Relaxed structures from a DFT study of these cases:
- HfCl4 adsorbed on a full inhibitor layer of butylphosphonic acid (bound by BuPO3H2 → PC4H10O3* + ½ H2; 5.9 per nm²) on bare Mo(110)
- the reaction HfCl4 → HfCl3* + Cl* at a full inhibitor layer of butylphosphonic acid (bound by BuPO3H2 → PC4H10O3* + ½ H2; 5.9 per nm²) on bare Mo(110)
- the reaction [C4H9O3P]H* + HfCl4 → [C4H9O3P]HfCl3* + HCl at a full inhibitor layer of butylphosphonic acid (bound by BuPO3H2 → PC4H10O3* + ½ H2; 5.9 per nm²) on bare Mo(110)
- HfCl4 adsorbed on a full inhibitor layer of butylphosphonic acid (bound by BuPO3H2 → PC4H10O3* + ½ H2; 5.9 per nm²), less one molecule per cell, on bare Mo(110)
- the reaction HfCl4 → HfCl3* + Cl* at a full inhibitor layer of butylphosphonic acid (bound by BuPO3H2 → PC4H10O3* + ½ H2; 5.9 per nm²), less one molecule per cell, on bare Mo(110)
- the reaction [C4H9O3P]H* + HfCl4 → [C4H9O3P]HfCl3* + HCl at a full inhibitor layer of butylphosphonic acid (bound by BuPO3H2 → PC4H10O3* + ½ H2; 5.9 per nm²), less one molecule per cell, on bare Mo(110)

They can include metastable forms and reference structures, such as a clean host or a free molecule. Learned potentials proposed many of the starting structures, and made any amorphous part.

A slab (C36Cl4H90HfMo88O27P9), relaxed in r2SCAN+rVV10 with the first 44 atoms held:
255
Lattice="12.9631 0 0 -6.1003 11.8623 0 0 0 32.5" pbc="T T F"
Mo 6.482 0 6
Mo 9.15 0.539 6
Mo 11.819 1.078 6
Mo 1.525 1.618 6
Mo 4.194 2.157 6
Mo 6.863 2.696 6
Mo 9.532 3.235 6
Mo -0.762 3.774 6
Mo 1.906 4.314 6
Mo 4.575 4.853 6
Mo 7.244 5.392 6
Mo -3.05 5.931 6
Mo -0.381 6.47 6
Mo 2.288 7.01 6
Mo 4.957 7.549 6
Mo 7.625 8.088 6
Mo -2.669 8.627 6
Mo 0 9.166 6
Mo 2.669 9.706 6
Mo 5.338 10.245 6
Mo -4.957 10.784 6
Mo -2.288 11.323 6
Mo 0 0 8.223
Mo 2.669 0.539 8.223
Mo 5.338 1.078 8.223
Mo 8.007 1.618 8.223
Mo 10.676 2.157 8.223
Mo 0.381 2.696 8.223
Mo 3.05 3.235 8.223
Mo 5.719 3.774 8.223
Mo 8.388 4.314 8.223
Mo -1.906 4.853 8.223
Mo 0.763 5.392 8.223
Mo 3.431 5.931 8.223
Mo 6.1 6.47 8.223
Mo 8.769 7.01 8.223
Mo -1.525 7.549 8.223
Mo 1.144 8.088 8.223
Mo 3.813 8.627 8.223
Mo 6.482 9.166 8.223
Mo -3.813 9.706 8.223
Mo -1.144 10.245 8.223
Mo 1.525 10.784 8.223
Mo 4.194 11.323 8.223
Mo 6.495 0.003 10.441
Mo 11.816 1.087 10.44
Mo -0.396 6.469 10.443
Mo 2.288 6.991 10.436
Mo -2.676 8.619 10.446
Mo 2.675 9.712 10.443
Mo -2.291 11.343 10.421
Mo 9.145 0.532 10.479
Mo 1.536 1.629 10.462
Mo 4.205 2.167 10.474
Mo 6.866 2.699 10.457
Mo 9.53 3.237 10.451
Mo -0.764 3.773 10.457
Mo 1.9 4.306 10.476
Mo 4.566 4.847 10.466
Mo 7.243 5.389 10.451
Mo -3.046 5.934 10.478
Mo 4.968 7.554 10.466
Mo 7.624 8.096 10.455
Mo 0.002 9.159 10.453
Mo 5.338 10.243 10.453
Mo -4.967 10.777 10.463
Mo 1.14 8.069 12.523
Mo -1.129 10.256 12.487
Mo 2.662 0.579 12.588
Mo 5.356 1.066 12.61
Mo 8.038 1.557 12.585
Mo 10.68 2.187 12.62
Mo 0.367 2.666 12.63
Mo 5.753 3.786 12.623
Mo -1.943 4.919 12.592
Mo 0.731 5.396 12.599
Mo 3.455 5.882 12.607
Mo 6.065 6.512 12.583
Mo 8.754 7.029 12.588
Mo 3.822 8.621 12.565
Mo -3.814 9.729 12.582
Mo 4.199 11.318 12.607
Mo -6.065 11.84 12.555
Mo 3.05 3.238 12.685
Mo 8.397 4.268 12.654
Mo -1.513 7.57 12.737
Mo 6.481 9.166 12.744
Mo 1.518 10.739 12.722
O -1.199 9.119 14.373
O 7.846 0.202 14.489
O 1.277 9.231 14.473
O 6.805 10.628 14.463
O 2.876 1.579 14.555
O 3.208 4.865 14.588
O -1.841 6.331 14.612
O 6.183 7.856 14.604
O 10.784 2.512 14.749
O 3.717 8.202 14.734
O 5.287 1.002 14.812
O 0.314 2.353 14.833
O 5.854 3.942 14.767
O 8.365 3.936 14.796
O 0.742 5.317 14.762
O 8.683 6.865 14.76
O -3.732 10.144 14.797
O 4.144 11.491 14.843
P -0.007 9.373 15.311
H 1.029 1.004 15.413
H 2.773 7.405 15.416
H -0.285 11.597 15.362
P 8.963 0.113 15.538
H -0.35 4.764 15.524
P 2.073 5.317 15.518
H 7.58 6.28 15.513
P -2.971 6.786 15.544
P 5.024 8.231 15.537
H -2.999 8.953 15.545
H 4.862 10.406 15.549
P -5.008 10.649 15.482
P 4.03 1.473 15.56
H 9.62 2.137 15.559
P -0.943 2.7 15.627
H 4.782 3.462 15.587
P 7.11 4.19 15.612
O 1.177 0.237 16.04
O -0.126 10.774 15.951
O -0.902 4.161 16.144
O 7.067 5.653 16.134
O 2.324 6.742 16.066
O 9.098 1.52 16.182
O 4.249 2.856 16.223
O -2.744 8.2 16.162
O 5.165 9.644 16.161
H -0.332 7.36 16.532
H 1.634 3.373 16.82
H 9.596 4.808 16.81
H 4.685 6.221 16.782
C 0.043 8.353 16.789
H 7.495 8.726 16.82
H 2.248 10 16.762
H -2.625 11.334 16.787
H 11.558 0.765 16.94
H 6.709 2.241 16.909
C 3.847 0.462 17.043
C 1.995 4.378 17.045
C 4.987 7.237 17.037
H 1.099 8.204 17.012
C 7.843 9.737 17.039
C 2.638 10.983 17.024
C 7.051 3.251 17.144
C 9.943 5.812 17.054
C 11.93 1.767 17.163
H 4.89 0.312 17.342
H -1.972 5.688 17.334
H -4.069 9.611 17.317
H 3.672 10.805 17.335
H 3.035 4.255 17.351
H 6.029 7.155 17.352
H 0.005 1.635 17.48
H 8.089 3.144 17.466
H -1.684 9.205 17.798
H 0.177 5.195 17.906
H 3.128 7.96 17.908
H 2.058 1.227 17.999
H 10.114 2.6 18.008
H 5.207 4.053 17.969
H 8.131 6.582 17.961
C -0.652 8.938 18.021
H 6.07 10.536 18.004
H 0.841 11.733 17.979
C 3.114 1.077 18.231
C 1.218 5.029 18.188
C 9.179 6.428 18.226
C 4.169 7.803 18.199
C 7.12 10.356 18.234
C 1.904 11.617 18.203
C 11.149 2.419 18.304
C 6.236 3.867 18.282
H -0.152 9.862 18.317
H 8.398 0.76 18.378
H 3.533 2.064 18.447
H 1.647 6.011 18.405
H -1.378 3.396 18.534
H -3.371 7.414 18.454
H 4.567 8.782 18.483
H -5.4 11.329 18.464
H 6.66 4.838 18.553
H -1.068 7.002 18.85
H 3.828 5.885 19.107
H 5.821 1.973 19.207
H 0.871 3.165 19.203
H 8.903 4.537 19.213
C -0.628 7.949 19.176
H 6.82 8.459 19.201
H -3.257 11.059 19.246
H 10.738 0.563 19.301
H 1.748 9.757 19.285
C 1.269 4.159 19.44
C 4.224 6.864 19.399
H 0.409 7.717 19.442
C 3.245 0.192 19.466
C 11.172 1.539 19.548
C 6.232 2.947 19.497
C 9.256 5.543 19.465
C 7.224 9.446 19.454
C 2.086 10.783 19.467
H 4.309 0.039 19.685
H 2.316 3.998 19.723
H 5.272 6.689 19.669
H -4.682 9.277 19.696
H 3.157 10.702 19.688
H 12.213 1.338 19.829
H 7.268 2.752 19.801
H -2.659 5.422 19.764
H -2.407 8.711 20.157
H 7.403 6.235 20.349
H 4.41 3.697 20.398
H -0.544 4.919 20.354
H 2.413 7.562 20.371
C -1.372 8.458 20.397
H 1.487 0.949 20.482
H 9.386 2.353 20.468
H 5.447 10.175 20.458
H 0.285 11.445 20.477
C 0.504 4.751 20.614
C 8.449 6.092 20.633
C 3.467 7.39 20.609
C 2.548 0.778 20.685
C 10.43 2.154 20.725
C 5.45 3.509 20.675
C 6.504 9.997 20.675
C 1.359 11.364 20.67
H -0.9 9.35 20.816
H 7.824 0.505 20.902
H 0.922 5.713 20.919
H 2.986 1.741 20.96
H 10.88 3.105 21.022
H 5.874 4.458 21.013
H 8.833 7.062 20.959
H 3.882 8.341 20.951
H 6.938 10.947 20.994
H -1.398 7.681 21.169
H 3.507 6.687 21.444
H 2.621 0.115 21.549
H 5.451 2.82 21.522
H 0.526 4.089 21.483
H 8.475 5.417 21.49
H 6.562 9.305 21.518
H 10.439 1.493 21.594
H 1.491 10.743 21.558
Cl -3.406 9.234 23.105
Cl -1.919 5.702 23.219
Cl 0.386 8.699 23.595
Hf -1.742 7.879 23.981
Cl -2.048 7.829 26.261

A slab (C36Cl4H90HfMo88O27P9), relaxed in r2SCAN+rVV10 with the first 44 atoms held:
255
Lattice="12.9631 0 0 -6.1003 11.8623 0 0 0 32.5" pbc="T T F"
Mo 6.482 0 6
Mo 9.15 0.539 6
Mo 11.819 1.078 6
Mo 1.525 1.618 6
Mo 4.194 2.157 6
Mo 6.863 2.696 6
Mo 9.532 3.235 6
Mo -0.762 3.774 6
Mo 1.906 4.314 6
Mo 4.575 4.853 6
Mo 7.244 5.392 6
Mo -3.05 5.931 6
Mo -0.381 6.47 6
Mo 2.288 7.01 6
Mo 4.957 7.549 6
Mo 7.625 8.088 6
Mo -2.669 8.627 6
Mo 0 9.166 6
Mo 2.669 9.706 6
Mo 5.338 10.245 6
Mo -4.957 10.784 6
Mo -2.288 11.323 6
Mo 0 0 8.223
Mo 2.669 0.539 8.223
Mo 5.338 1.078 8.223
Mo 8.007 1.618 8.223
Mo 10.676 2.157 8.223
Mo 0.381 2.696 8.223
Mo 3.05 3.235 8.223
Mo 5.719 3.774 8.223
Mo 8.388 4.314 8.223
Mo -1.906 4.853 8.223
Mo 0.763 5.392 8.223
Mo 3.431 5.931 8.223
Mo 6.1 6.47 8.223
Mo 8.769 7.01 8.223
Mo -1.525 7.549 8.223
Mo 1.144 8.088 8.223
Mo 3.813 8.627 8.223
Mo 6.482 9.166 8.223
Mo -3.813 9.706 8.223
Mo -1.144 10.245 8.223
Mo 1.525 10.784 8.223
Mo 4.194 11.323 8.223
Mo 6.495 0.004 10.441
Mo 11.816 1.087 10.44
Mo -0.396 6.469 10.445
Mo 2.288 6.992 10.437
Mo -2.676 8.619 10.446
Mo 2.674 9.711 10.444
Mo -2.291 11.342 10.422
Mo 9.145 0.532 10.479
Mo 1.535 1.629 10.461
Mo 4.205 2.167 10.475
Mo 6.868 2.7 10.456
Mo 9.53 3.238 10.451
Mo -0.763 3.774 10.458
Mo 1.9 4.307 10.475
Mo 4.566 4.847 10.462
Mo 7.244 5.39 10.451
Mo -3.046 5.934 10.478
Mo 4.968 7.552 10.466
Mo 7.623 8.095 10.455
Mo 0.001 9.16 10.453
Mo 5.338 10.242 10.453
Mo -4.967 10.777 10.462
Mo 1.139 8.072 12.525
Mo -1.129 10.258 12.49
Mo 2.66 0.575 12.589
Mo 5.357 1.068 12.609
Mo 8.039 1.558 12.585
Mo 10.68 2.188 12.619
Mo 0.367 2.665 12.631
Mo 5.752 3.787 12.62
Mo -1.942 4.919 12.593
Mo 0.733 5.395 12.602
Mo 3.451 5.881 12.612
Mo 6.066 6.511 12.582
Mo 8.754 7.028 12.588
Mo 3.821 8.622 12.565
Mo -3.815 9.728 12.581
Mo 4.197 11.317 12.606
Mo -6.066 11.84 12.554
Mo 3.052 3.233 12.677
Mo 8.398 4.269 12.653
Mo -1.514 7.569 12.739
Mo 6.481 9.167 12.742
Mo 1.515 10.738 12.724
O -1.202 9.12 14.377
O 7.846 0.203 14.489
O 2.875 1.593 14.547
O 1.271 9.231 14.483
O 6.801 10.629 14.462
O 3.22 4.914 14.608
O -1.841 6.332 14.617
O 6.18 7.853 14.602
O 10.785 2.516 14.749
O 3.715 8.208 14.73
O 5.284 1.015 14.812
O 0.314 2.355 14.833
O 5.853 3.94 14.763
O 8.363 3.93 14.794
O 0.744 5.313 14.762
O 8.682 6.862 14.759
O -3.735 10.145 14.794
O 4.143 11.488 14.842
P -0.014 9.38 15.319
H 1.021 1.01 15.409
H 2.75 7.436 15.419
H -0.289 11.606 15.36
P 8.963 0.111 15.538
H -0.345 4.765 15.526
P 2.071 5.347 15.526
H 7.58 6.276 15.512
P -2.973 6.786 15.547
P 5.021 8.229 15.534
H -3.002 8.952 15.546
P -5.01 10.652 15.479
P 4.025 1.487 15.557
H 9.623 2.135 15.559
P -0.943 2.703 15.628
H 4.771 3.477 15.585
P 7.109 4.185 15.609
H 4.862 10.402 15.551
O 1.177 0.241 16.033
O -0.132 10.784 15.95
O -0.9 4.163 16.146
O 7.067 5.648 16.133
O 2.288 6.781 16.066
O 9.101 1.518 16.182
O 4.238 2.871 16.22
O -2.751 8.2 16.165
O 5.165 9.64 16.162
H -0.342 7.377 16.559
H 1.643 3.402 16.828
H 9.593 4.808 16.816
H 4.672 6.216 16.768
C 0.028 8.374 16.809
H 7.493 8.731 16.819
H 2.246 9.999 16.763
H -2.627 11.347 16.78
H 11.554 0.767 16.938
H 6.704 2.236 16.905
C 3.841 0.476 17.038
C 4.98 7.229 17.028
H 1.082 8.232 17.042
C 7.839 9.743 17.037
C 2.636 10.981 17.024
C 7.048 3.245 17.141
C 1.998 4.41 17.054
C 9.939 5.813 17.058
C 11.929 1.769 17.163
H 4.884 0.329 17.338
H -1.976 5.69 17.34
H 6.021 7.14 17.341
H -4.073 9.62 17.319
H 3.67 10.802 17.336
H 3.038 4.292 17.362
H 0.003 1.634 17.479
H 8.085 3.135 17.462
H -1.708 9.235 17.798
H 0.172 5.213 17.913
H 3.125 7.947 17.91
H 2.05 1.236 17.995
H 10.113 2.603 18.008
H 5.207 4.053 17.966
H 8.124 6.58 17.962
C -0.679 8.967 18.032
H 6.063 10.55 17.991
H 0.84 11.737 17.975
C 3.105 1.085 18.227
C 1.214 5.053 18.197
C 9.172 6.431 18.228
C 4.168 7.793 18.195
C 7.11 10.364 18.227
C 1.902 11.618 18.201
C 11.148 2.42 18.304
C 6.236 3.862 18.279
H -0.179 9.89 18.329
H 8.399 0.76 18.377
H 3.524 2.071 18.45
H 1.636 6.037 18.419
H -1.378 3.396 18.535
H -3.382 7.42 18.451
H 4.564 8.772 18.478
H -5.405 11.333 18.463
H 6.663 4.831 18.552
H -1.111 7.036 18.864
H 3.849 5.868 19.095
H 5.812 1.969 19.201
H 0.875 3.184 19.204
H 8.896 4.546 19.227
C -0.671 7.982 19.192
H 6.797 8.465 19.185
H -3.261 11.059 19.226
H 10.736 0.562 19.297
H 1.739 9.759 19.288
C 1.267 4.179 19.446
C 4.23 6.851 19.392
C 7.2 9.45 19.445
C 3.238 0.191 19.456
C 11.169 1.538 19.546
C 6.228 2.941 19.493
C 9.252 5.552 19.472
H 0.362 7.747 19.472
C 2.079 10.785 19.468
H 4.302 0.039 19.674
H 2.315 4.022 19.729
H 5.28 6.689 19.666
H -4.709 9.278 19.696
H 3.149 10.703 19.694
H 12.21 1.338 19.828
H 7.263 2.741 19.796
H -2.661 5.431 19.766
H -2.447 8.789 20.149
H 4.409 3.697 20.396
H -0.552 4.925 20.36
H 7.407 6.26 20.361
H 2.405 7.522 20.35
C -1.425 8.499 20.404
H 5.411 10.171 20.434
H 1.476 0.928 20.48
H 9.382 2.348 20.465
H 0.275 11.451 20.47
C 0.498 4.762 20.621
C 8.453 6.11 20.641
C 3.458 7.364 20.597
C 2.538 0.762 20.68
C 10.425 2.15 20.724
C 5.45 3.505 20.672
C 6.468 9.999 20.66
C 1.348 11.372 20.667
H -0.934 9.368 20.846
H 7.812 0.514 20.894
H 0.911 5.725 20.93
H 3.856 8.319 20.947
H 2.97 1.724 20.964
H 10.874 3.101 21.022
H 5.877 4.452 21.01
H 8.846 7.077 20.965
H 6.894 10.952 20.981
H -1.498 7.712 21.164
H 3.499 6.659 21.431
H 2.617 0.091 21.538
H 5.449 2.816 21.518
H 0.522 4.097 21.487
H 8.477 5.436 21.5
H 6.521 9.308 21.504
H 10.434 1.488 21.592
H 1.48 10.756 21.557
Cl 0.933 8.185 23.13
Cl -1.904 5.657 23.207
Cl -2.719 9.375 23.542
Hf -1.168 7.711 23.976
Cl -0.959 7.552 26.262

A slab (C36H90Mo88O27P9), relaxed in r2SCAN+rVV10 with the first 44 atoms held:
250
Lattice="12.9631 0 0 -6.1003 11.8623 0 0 0 30" pbc="T T F"
Mo 6.482 0 6
Mo 9.15 0.539 6
Mo 11.819 1.078 6
Mo 1.525 1.618 6
Mo 4.194 2.157 6
Mo 6.863 2.696 6
Mo 9.532 3.235 6
Mo -0.762 3.774 6
Mo 1.906 4.314 6
Mo 4.575 4.853 6
Mo 7.244 5.392 6
Mo -3.05 5.931 6
Mo -0.381 6.47 6
Mo 2.288 7.01 6
Mo 4.957 7.549 6
Mo 7.625 8.088 6
Mo -2.669 8.627 6
Mo 0 9.166 6
Mo 2.669 9.706 6
Mo 5.338 10.245 6
Mo -4.957 10.784 6
Mo -2.288 11.323 6
Mo 0 0 8.223
Mo 2.669 0.539 8.223
Mo 5.338 1.078 8.223
Mo 8.007 1.618 8.223
Mo 10.676 2.157 8.223
Mo 0.381 2.696 8.223
Mo 3.05 3.235 8.223
Mo 5.719 3.774 8.223
Mo 8.388 4.314 8.223
Mo -1.906 4.853 8.223
Mo 0.763 5.392 8.223
Mo 3.431 5.931 8.223
Mo 6.1 6.47 8.223
Mo 8.769 7.01 8.223
Mo -1.525 7.549 8.223
Mo 1.144 8.088 8.223
Mo 3.813 8.627 8.223
Mo 6.482 9.166 8.223
Mo -3.813 9.706 8.223
Mo -1.144 10.245 8.223
Mo 1.525 10.784 8.223
Mo 4.194 11.323 8.223
Mo 6.495 0.004 10.442
Mo 11.816 1.086 10.44
Mo -0.396 6.469 10.445
Mo 2.287 6.992 10.437
Mo -2.676 8.619 10.446
Mo 2.674 9.711 10.444
Mo -2.291 11.342 10.422
Mo 9.145 0.532 10.48
Mo 1.535 1.629 10.461
Mo 4.206 2.167 10.475
Mo 6.867 2.699 10.456
Mo 9.531 3.237 10.451
Mo -0.764 3.774 10.458
Mo 1.9 4.307 10.475
Mo 4.568 4.848 10.463
Mo 7.244 5.389 10.452
Mo -3.046 5.934 10.479
Mo 4.968 7.553 10.466
Mo 7.623 8.095 10.455
Mo 0.002 9.16 10.454
Mo 5.338 10.242 10.453
Mo -4.967 10.777 10.462
Mo 1.137 8.072 12.528
Mo -1.129 10.258 12.491
Mo 2.661 0.575 12.588
Mo 5.358 1.067 12.609
Mo 8.04 1.558 12.585
Mo 10.681 2.187 12.619
Mo 0.368 2.666 12.629
Mo 5.753 3.789 12.622
Mo -1.941 4.919 12.592
Mo 0.733 5.395 12.602
Mo 3.452 5.88 12.61
Mo 6.067 6.511 12.582
Mo 8.753 7.029 12.588
Mo 3.82 8.623 12.565
Mo -3.815 9.728 12.58
Mo 4.197 11.317 12.606
Mo -6.065 11.84 12.553
Mo 3.056 3.232 12.672
Mo 8.398 4.267 12.653
Mo -1.514 7.57 12.739
Mo 6.48 9.167 12.742
Mo 1.515 10.737 12.725
O -1.207 9.124 14.382
O 7.847 0.202 14.492
O 2.877 1.595 14.549
O 1.267 9.225 14.495
O 6.802 10.63 14.464
O 3.223 4.934 14.617
O -1.84 6.337 14.619
O 6.179 7.85 14.605
O 3.713 8.21 14.731
O 5.289 1.023 14.814
O 0.318 2.359 14.834
O 10.788 2.526 14.75
O 8.366 3.937 14.797
O 5.855 3.955 14.768
O 0.744 5.323 14.766
O 8.681 6.867 14.762
O -3.732 10.148 14.795
O 4.148 11.492 14.844
P -0.02 9.38 15.326
H 1.027 1.012 15.409
H 2.742 7.449 15.426
H -0.285 11.607 15.361
P 8.967 0.115 15.537
H -0.339 4.77 15.53
P 2.07 5.362 15.529
H 7.584 6.282 15.521
P -2.972 6.792 15.546
P 5.019 8.229 15.533
H -3.002 8.958 15.547
P -5.008 10.654 15.478
P 4.029 1.493 15.555
H 9.627 2.139 15.558
P -0.937 2.708 15.627
H 4.773 3.485 15.585
P 7.112 4.193 15.613
H 4.864 10.403 15.551
O 1.179 0.243 16.034
O -0.133 10.788 15.955
O 7.077 5.653 16.147
O 2.28 6.796 16.075
O 9.105 1.522 16.18
O 4.239 2.878 16.219
O -0.891 4.165 16.153
O -2.753 8.205 16.167
O 5.165 9.64 16.163
H -0.352 7.381 16.578
H 1.644 3.414 16.826
H 9.603 4.812 16.814
H 4.665 6.218 16.769
C 0.015 8.38 16.824
H 7.493 8.733 16.817
H 2.24 10.005 16.762
H -2.623 11.353 16.78
H 11.559 0.767 16.93
H 6.701 2.241 16.903
C 3.845 0.483 17.038
C 4.977 7.23 17.029
C 7.841 9.744 17.036
C 2.639 10.985 17.024
C 7.05 3.248 17.142
C 2 4.42 17.056
C 9.948 5.818 17.057
H 1.07 8.24 17.057
C 11.933 1.768 17.159
H 4.887 0.336 17.339
H -1.965 5.698 17.332
H 6.019 7.136 17.338
H -4.072 9.619 17.318
H 3.672 10.798 17.333
H 3.04 4.301 17.362
H 0.007 1.633 17.475
H 8.088 3.133 17.461
H -1.727 9.215 17.826
H 0.175 5.222 17.921
H 3.128 7.953 17.918
H 2.051 1.243 17.99
H 10.118 2.602 18.005
H 5.213 4.061 17.971
H 8.141 6.585 17.982
C -0.688 8.976 18.048
H 6.065 10.55 17.989
H 0.849 11.754 17.977
C 3.107 1.093 18.224
C 1.217 5.058 18.203
C 9.191 6.429 18.236
C 4.172 7.797 18.198
C 7.112 10.365 18.224
C 1.911 11.626 18.202
C 11.153 2.416 18.301
C 6.241 3.865 18.283
H -0.206 9.917 18.319
H 8.416 0.765 18.378
H 3.524 2.08 18.445
H 1.64 6.041 18.429
H -1.371 3.39 18.536
H -3.355 7.413 18.467
H 4.572 8.775 18.477
H -5.404 11.335 18.459
H 6.673 4.831 18.557
H -1.089 7.065 18.948
H 3.84 5.879 19.111
H 5.802 1.974 19.202
H 0.866 3.188 19.204
H 8.895 4.541 19.223
C -0.633 8.019 19.232
H 6.798 8.469 19.188
H -3.262 11.07 19.228
H 10.728 0.558 19.288
H 1.711 9.774 19.289
C 1.271 4.178 19.447
C 4.239 6.858 19.398
C 7.204 9.454 19.444
C 3.239 0.203 19.455
C 11.171 1.528 19.539
C 6.231 2.941 19.494
C 9.285 5.535 19.467
H 0.412 7.787 19.465
C 2.082 10.789 19.466
H 4.303 0.048 19.672
H 2.319 4.008 19.72
H -2.623 5.384 19.724
H 5.29 6.683 19.658
H -4.705 9.281 19.692
H 3.152 10.677 19.677
H 12.212 1.317 19.815
H 7.265 2.728 19.791
H -2.373 8.805 20.258
H 4.426 3.717 20.409
H -0.529 4.939 20.384
H 7.484 6.256 20.435
H 2.439 7.561 20.381
H 5.419 10.185 20.431
H 1.481 0.949 20.478
H 9.399 2.357 20.47
C -1.326 8.571 20.469
H 0.315 11.528 20.484
C 0.521 4.765 20.633
C 3.493 7.386 20.613
C 2.542 0.779 20.678
C 10.44 2.143 20.724
C 5.465 3.511 20.678
C 8.541 6.099 20.669
C 6.474 10.009 20.658
C 1.384 11.396 20.674
H -0.849 9.493 20.81
H 7.896 0.518 20.911
H 0.948 5.725 20.933
H 2.978 1.741 20.959
H 10.903 3.085 21.025
H 5.907 4.451 21.017
H 8.955 7.064 20.971
H 3.914 8.336 20.952
H 6.904 10.962 20.975
H -1.303 7.856 21.295
H 3.538 6.682 21.448
H 2.618 0.11 21.538
H 5.46 2.819 21.523
H 0.553 4.098 21.497
H 8.596 5.426 21.527
H 6.524 9.321 21.505
H 10.443 1.475 21.587
H 1.491 10.765 21.559
